Relaxed structures from a DFT study of gaseous SiMe2Br; name: bromodimethylsilicon

They can include metastable forms and fragments. An ion may have rearranged or come apart. Learned potentials proposed many of the starting structures.

The neutral form of SiMe2Br (1 Br, 2 C, 6 H and 1 Si atoms, doublet), relaxed in ωB97X-D3(BJ):
10
pbc="F F F"
Si -0.226 -0.585 -0.602
C -0.768 -0.694 1.187
H -1.615 -1.372 1.301
H 0.054 -1.052 1.812
H -1.068 0.298 1.54
C 1.184 0.626 -0.829
H 0.879 1.615 -0.472
H 1.465 0.71 -1.88
H 2.058 0.303 -0.258
Br -1.961 0.151 -1.8

The cation of SiMe2Br (1 Br, 2 C, 6 H and 1 Si atoms, charge +1, singlet), relaxed in ωB97X-D3(BJ):
10
pbc="F F F"
Si -0.378 -0.108 -0.44
C -0.865 -0.579 1.249
H -1.599 -1.387 1.248
H 0.014 -0.858 1.836
H -1.321 0.298 1.728
C 1.213 0.682 -0.839
H 1.566 1.283 0.002
H 1.149 1.285 -1.746
H 1.949 -0.116 -1.012
Br -1.727 -0.502 -2.026

The anion of SiMe2Br (1 Br, 2 C, 6 H and 1 Si atoms, charge -1, singlet), relaxed in ωB97X-D3(BJ):
10
pbc="F F F"
Si -0.119 -0.913 -0.717
C -0.706 -0.665 1.11
H -1.58 -1.285 1.334
H 0.105 -0.981 1.782
H -0.954 0.38 1.331
C 1.112 0.579 -0.775
H 0.677 1.496 -0.361
H 1.441 0.783 -1.799
H 2.003 0.318 -0.186
Br -1.979 0.288 -1.718
